Relaxed structures: Co(0001) on In2O3(110) (bixbyite structure)

The metal film is strained to fit the substrate, and the learned potential PET-MAD placed it. DFT then relaxed the substrate's upper half and the film's two nearest planes, with the rest of the film rigid.

The strained film alone (56 Co atoms), relaxed in r2SCAN+rVV10:
56
Lattice="-2.9239 8.2699 0 -8.7716 0 0 0 0 31.8782" pbc="T T F"
Co -2.809 0.514 20.567
Co -0.51 1.11 20.564
Co -6.984 1.705 20.567
Co -4.68 2.287 20.566
Co -2.38 2.874 20.568
Co -8.857 3.471 20.563
Co -6.562 4.064 20.564
Co -4.263 4.653 20.567
Co -1.969 5.239 20.566
Co -8.442 5.83 20.567
Co -6.144 6.418 20.568
Co -3.853 7.021 20.57
Co -10.322 7.603 20.562
Co -8.029 8.194 20.568
Co -8.465 0.089 22.554
Co -6.165 0.681 22.559
Co -3.868 1.27 22.559
Co -1.573 1.865 22.556
Co -8.048 2.455 22.559
Co -5.752 3.044 22.554
Co -3.452 3.634 22.56
Co -9.923 4.227 22.553
Co -7.624 4.817 22.557
Co -5.327 5.404 22.56
Co -3.034 5.997 22.558
Co -9.51 6.59 22.557
Co -7.213 7.18 22.555
Co -4.916 7.769 22.558
Co -2.819 0.499 24.603
Co -0.522 1.089 24.603
Co -6.996 1.68 24.603
Co -4.698 2.271 24.603
Co -2.401 2.861 24.603
Co -8.875 3.452 24.603
Co -6.578 4.043 24.603
Co -4.281 4.633 24.603
Co -1.983 5.224 24.603
Co -8.458 5.815 24.603
Co -6.16 6.406 24.603
Co -3.863 6.996 24.603
Co -10.337 7.587 24.603
Co -8.04 8.178 24.603
Co -1.426 0.105 26.607
Co -7.901 0.695 26.607
Co -5.603 1.286 26.607
Co -3.306 1.877 26.607
Co -1.009 2.468 26.607
Co -7.483 3.058 26.607
Co -5.186 3.649 26.607
Co -2.888 4.24 26.607
Co -9.363 4.83 26.607
Co -7.065 5.421 26.607
Co -4.768 6.012 26.607
Co -2.471 6.602 26.607
Co -8.945 7.193 26.607
Co -6.648 7.784 26.607

The substrate's slab alone (32 In and 48 O atoms), relaxed in r2SCAN+rVV10:
80
Lattice="-2.9239 8.2699 0 -8.7716 0 0 0 0 31.8782" pbc="T T F"
O -2.297 0.1 5.5
O -5.029 2.054 5.559
O -9.108 2.392 5.707
O -2.67 5.756 5.714
In -7.103 1.827 5.794
In -10.227 4.133 5.922
In -7.319 8.248 5.914
O -6.766 6.178 6.046
O -9.488 8.102 6.023
In -4.64 6.4 6.093
In -1.639 1.166 7.237
O -9.19 5.175 7.426
O -6.83 2.932 7.524
O -2.481 3.176 7.482
In -10.438 6.943 7.495
In -4.596 2.817 7.577
O -4.889 4.915 7.729
O -3.724 7.526 7.733
O -3.763 0.78 7.808
In -7.096 5.075 7.827
O -9.633 8.266 9.02
O -0.692 1.842 9.082
In -10.03 3.982 9.168
O -6.516 6.555 9.336
In -7.315 2.078 9.428
O -2.23 5.849 9.417
In -4.37 6.202 9.388
In -4.593 0.147 9.639
O -5.168 2.296 9.661
O -7.938 4.162 9.713
In -10.425 7.364 10.9
O -2.061 3.374 11.035
O -4.986 4.893 11.02
O -3.862 7.481 11.066
In -1.264 1.314 11.177
In -7.112 5.449 11.177
O -3.351 0.905 11.279
O -7.818 1.244 11.336
O -8.345 7.261 11.34
In -4.188 2.961 11.419
O -8.082 4.238 12.645
In -4.191 6.061 12.721
O -10.743 6.225 12.682
O -5.414 1.909 12.915
In -4.379 0.001 12.972
In -1.461 4.125 12.992
O -6.278 6.359 13.011
O -0.935 2.024 13.232
In -7.494 2.2 13.239
O -3.612 4.016 13.294
In -7.519 5.303 14.493
O -3.33 1.015 14.608
O -3.884 7.039 14.588
O -8.353 7.38 14.648
In -10.433 6.954 14.709
In -4.576 2.824 14.766
O -7.808 0.797 14.923
O -6.688 3.379 14.934
O -9.631 4.886 14.936
In -1.243 0.892 14.988
O -3.714 4.145 16.221
O -6.505 6.028 16.187
In -7.09 8.144 16.315
O -9.409 2.448 16.478
O -5.148 1.718 16.621
In -7.274 2.081 16.639
In -4.378 6.211 16.571
O -11.019 6.461 16.749
O -2.056 0.004 16.906
In -1.642 4.295 16.88
In -4.598 3.344 18.05
In -1.233 1.372 18.214
O -6.707 3.369 18.191
In -7.084 5.436 18.195
O -7.791 7.514 18.23
O -8.035 0.693 18.341
In -9.831 7.216 18.275
O -9.208 5.189 18.39
O -2.602 2.869 18.511
O -4.944 5.438 18.485

The strained film alone (56 Co atoms), relaxed in r2SCAN+rVV10:
56
Lattice="-2.9239 8.2699 0 -8.7716 0 0 0 0 31.8782" pbc="T T F"
Co -4.896 0.174 20.755
Co -2.599 0.764 20.755
Co -9.073 1.355 20.755
Co -6.776 1.946 20.755
Co -4.478 2.536 20.755
Co -2.181 3.127 20.755
Co -8.656 3.718 20.755
Co -6.358 4.309 20.755
Co -4.061 4.899 20.755
Co -10.535 5.49 20.755
Co -8.238 6.081 20.755
Co -5.94 6.671 20.755
Co -3.643 7.262 20.755
Co -10.117 7.853 20.755
Co -1.339 0.214 22.703
Co -7.814 0.805 22.703
Co -5.516 1.395 22.703
Co -3.219 1.986 22.703
Co -0.922 2.577 22.703
Co -7.396 3.168 22.703
Co -5.099 3.758 22.703
Co -2.801 4.349 22.703
Co -9.275 4.94 22.703
Co -6.978 5.53 22.703
Co -4.681 6.121 22.703
Co -2.384 6.712 22.703
Co -8.858 7.303 22.703
Co -6.561 7.893 22.703
Co -4.837 0.247 24.742
Co -2.539 0.838 24.742
Co -9.014 1.428 24.742
Co -6.716 2.019 24.742
Co -4.419 2.61 24.742
Co -2.122 3.2 24.742
Co -8.596 3.791 24.742
Co -6.299 4.382 24.742
Co -4.001 4.973 24.742
Co -10.476 5.563 24.742
Co -8.178 6.154 24.742
Co -5.881 6.745 24.742
Co -3.584 7.335 24.742
Co -10.058 7.926 24.742
Co -1.147 0.444 26.746
Co -7.621 1.034 26.746
Co -5.324 1.625 26.746
Co -3.027 2.216 26.746
Co -9.501 2.807 26.746
Co -7.204 3.397 26.746
Co -4.906 3.988 26.746
Co -2.609 4.579 26.746
Co -9.083 5.169 26.746
Co -6.786 5.76 26.746
Co -4.489 6.351 26.746
Co -10.963 6.942 26.746
Co -8.666 7.532 26.746
Co -6.368 8.123 26.746
